Relaxed structures: Fm-3m Rh(111) on P3221 SiO2(10-10)

4 cells of Rh(111) on 1 of SiO2(10-10), with [1-21] along [1-210]; the film is strained by +4.9% and +0.3% in the plane and −1.2% along its normal. The learned potential PET-MAD placed the film on the substrate, for up to three pairs of terminations. DFT then relaxed up to 6 Å on each side of the interface, with the rest of the substrate held and the rest of the film rigid, and the same atoms of each slab alone.

The strained slab of Fm-3m Rh(111) alone (Rh24), relaxed in r2SCAN+rVV10:
24
Lattice="4.874 0 0 0 5.3827 0 0 0 24" pbc="T T F"
Rh 4.268 0.802 6.679
Rh 1.829 2.148 6.68
Rh 4.265 3.494 6.68
Rh 1.832 4.84 6.679
Rh 2.671 0.805 8.774
Rh 0.231 2.148 8.774
Rh 2.669 3.496 8.776
Rh 0.235 4.841 8.776
Rh 1.071 0.806 10.911
Rh 3.505 2.152 10.911
Rh 1.067 3.498 10.911
Rh 3.508 4.843 10.911
Rh 4.333 0.808 13.088
Rh 1.896 2.154 13.088
Rh 4.333 3.499 13.088
Rh 1.896 4.845 13.088
Rh 2.734 0.804 15.226
Rh 0.297 2.15 15.226
Rh 2.734 3.495 15.226
Rh 0.297 4.841 15.226
Rh 1.132 0.804 17.321
Rh 3.569 2.149 17.321
Rh 1.132 3.495 17.321
Rh 3.569 4.841 17.321
